Relaxed surfaces of VNiSi (Pnma)

Miller indices refer to the conventional cell with roughly a = 6.0 Å, b = 3.6 Å, c = 6.8 Å. A slab's termination, or an adsorbate's site, needn't be the most stable one. Unless it was free, the lattice is the bulk crystal's, which may come from another functional.

A (210) slab with H added as an adsorbate (1 H, 16 Ni, 16 Si and 16 V atoms, net moment 0.3 μB), relaxed in RPBE with the first 24 atoms held:
49
Lattice="6.9885 0 0 0 9.3352 0 0 0 22.805" pbc="T T F"
Si 4.35 0.27 5.997
Si 6.133 4.937 5.997
V 5.668 2.477 6.433
V 4.815 7.144 6.433
Ni 3.948 4.473 6.639
Ni 6.535 9.14 6.639
Ni 3.107 2.043 6.813
Ni 0.387 6.711 6.813
Si 0.9 1.575 7.145
Si 2.594 6.243 7.144
V 1.199 4.069 7.205
V 2.296 8.737 7.205
Si 4.358 3.058 8.421
Si 6.125 7.726 8.421
V 4.695 0.54 8.551
V 5.788 5.208 8.552
Ni 6.584 2.563 8.9
Ni 3.899 7.23 8.9
Ni 0.434 0.133 9.082
Ni 3.06 4.801 9.081
V 2.259 2.104 9.412
V 1.235 6.771 9.412
Si 0.89 4.291 9.662
Si 2.604 8.958 9.662
Si 6.097 1.142 10.64
Si 4.376 5.808 10.659
V 4.737 3.331 10.889
V 5.762 7.997 10.894
Ni 3.925 0.64 11.213
Ni 6.554 5.306 11.218
Ni 0.407 2.865 11.399
Ni 3.091 7.538 11.407
V 1.186 0.211 11.762
V 2.268 4.894 11.754
Si 2.632 2.38 11.878
Si 0.866 7.04 11.9
V 5.801 1.365 13.095
Si 6.096 3.859 13.145
V 4.715 6.06 13.125
Si 4.402 8.559 13.133
Ni 3.89 3.4 13.477
Ni 6.603 8.059 13.555
Ni 3.048 0.98 13.669
Ni 0.437 5.639 13.719
V 1.326 2.97 13.863
V 2.209 7.633 13.874
Si 0.869 0.524 14.309
Si 2.652 5.17 14.299
H 6.21 6.62 14.365

A (210) slab with H added as an adsorbate (1 H, 16 Ni, 16 Si and 16 V atoms, net moment 0.2 μB), relaxed in RPBE with the first 24 atoms held:
49
Lattice="6.9885 0 0 0 9.3352 0 0 0 22.805" pbc="T T F"
Si 4.35 0.27 5.997
Si 6.133 4.937 5.997
V 5.668 2.477 6.433
V 4.815 7.144 6.433
Ni 3.948 4.473 6.639
Ni 6.535 9.14 6.639
Ni 3.107 2.043 6.813
Ni 0.387 6.711 6.813
Si 0.9 1.575 7.145
Si 2.594 6.243 7.144
V 1.199 4.069 7.205
V 2.296 8.737 7.205
Si 4.358 3.058 8.421
Si 6.125 7.726 8.421
V 4.695 0.54 8.551
V 5.788 5.208 8.552
Ni 6.584 2.563 8.9
Ni 3.899 7.23 8.9
Ni 0.434 0.133 9.082
Ni 3.06 4.801 9.081
V 2.259 2.104 9.412
V 1.235 6.771 9.412
Si 0.89 4.291 9.662
Si 2.604 8.958 9.662
Si 6.097 1.143 10.64
Si 4.381 5.811 10.643
V 4.735 3.328 10.89
V 5.756 8 10.907
Ni 3.927 0.631 11.222
Ni 6.554 5.307 11.231
Ni 0.406 2.868 11.403
Ni 3.086 7.54 11.41
V 1.194 0.21 11.75
V 2.29 4.9 11.759
Si 2.63 2.376 11.878
Si 0.862 7.044 11.882
V 5.786 1.365 13.092
V 4.66 6.028 13.09
Si 6.09 3.87 13.153
Si 4.388 8.527 13.164
Ni 3.89 3.381 13.482
Ni 6.602 8.063 13.551
Ni 3.04 0.964 13.665
Ni 0.441 5.646 13.72
V 1.327 2.989 13.859
V 2.16 7.616 13.889
Si 0.858 0.55 14.282
Si 2.654 5.149 14.307
H 0.329 7.033 14.671

A (210) slab with N added as an adsorbate (1 N, 16 Ni, 16 Si and 16 V atoms, net moment 0.9 μB), relaxed in RPBE with the first 24 atoms held:
49
Lattice="6.9885 0 0 0 9.3352 0 0 0 22.805" pbc="T T F"
Si 4.35 0.27 5.997
Si 6.133 4.937 5.997
V 5.668 2.477 6.433
V 4.815 7.144 6.433
Ni 3.948 4.473 6.639
Ni 6.535 9.14 6.639
Ni 3.107 2.043 6.813
Ni 0.387 6.711 6.813
Si 0.9 1.575 7.145
Si 2.594 6.243 7.144
V 1.199 4.069 7.205
V 2.296 8.737 7.205
Si 4.358 3.058 8.421
Si 6.125 7.726 8.421
V 4.695 0.54 8.551
V 5.788 5.208 8.552
Ni 6.584 2.563 8.9
Ni 3.899 7.23 8.9
Ni 0.434 0.133 9.082
Ni 3.06 4.801 9.081
V 2.259 2.104 9.412
V 1.235 6.771 9.412
Si 0.89 4.291 9.662
Si 2.604 8.958 9.662
Si 4.392 5.804 10.631
Si 6.097 1.134 10.674
V 4.702 3.309 10.873
V 5.776 7.992 10.895
Ni 3.937 0.623 11.226
Ni 6.55 5.314 11.197
Ni 0.407 2.852 11.394
Ni 3.113 7.53 11.401
V 1.194 0.205 11.758
V 2.316 4.889 11.751
Si 2.606 2.356 11.903
Si 0.901 7.017 11.869
Si 6.054 3.896 13.033
V 4.602 5.984 13.103
Si 4.422 8.511 13.157
V 5.922 1.372 13.253
Ni 3.877 3.349 13.48
Ni 6.605 7.95 13.459
Ni 3.05 0.914 13.646
Ni 0.47 5.566 13.644
V 1.166 2.813 13.936
V 2.269 7.45 13.861
Si 1.015 0.172 14.428
Si 2.599 5.02 14.356
N 0.02 1.604 14.801

A (210) slab (16 Ni, 16 Si and 16 V atoms), relaxed in RPBE with the first 24 atoms held:
48
Lattice="6.9885 0 0 0 9.3352 0 0 0 22.805" pbc="T T F"
Si 4.35 0.27 5.997
Si 6.133 4.937 5.997
V 5.668 2.477 6.433
V 4.815 7.144 6.433
Ni 3.948 4.473 6.639
Ni 6.535 9.14 6.639
Ni 3.107 2.043 6.813
Ni 0.387 6.711 6.813
Si 0.9 1.575 7.145
Si 2.594 6.243 7.144
V 1.199 4.069 7.205
V 2.296 8.737 7.205
Si 4.358 3.058 8.421
Si 6.125 7.726 8.421
V 4.695 0.54 8.551
V 5.788 5.208 8.552
Ni 6.584 2.563 8.9
Ni 3.899 7.23 8.9
Ni 0.434 0.133 9.082
Ni 3.06 4.801 9.081
V 2.259 2.104 9.412
V 1.235 6.771 9.412
Si 0.89 4.291 9.662
Si 2.604 8.958 9.662
Si 6.098 1.142 10.642
Si 4.385 5.809 10.642
V 4.73 3.328 10.892
V 5.751 7.996 10.893
Ni 3.928 0.633 11.225
Ni 6.554 5.3 11.224
Ni 0.404 2.87 11.406
Ni 3.09 7.537 11.405
V 1.201 0.227 11.755
V 2.293 4.896 11.756
Si 2.631 2.378 11.884
Si 0.863 7.044 11.883
V 5.792 1.364 13.1
V 4.691 6.031 13.099
Si 6.086 3.86 13.159
Si 4.393 8.526 13.161
Ni 3.878 3.395 13.492
Ni 6.602 8.062 13.491
Ni 3.038 0.962 13.667
Ni 0.453 5.63 13.667
V 1.318 2.96 13.872
V 2.173 7.628 13.872
Si 0.855 0.498 14.312
Si 2.638 5.167 14.312
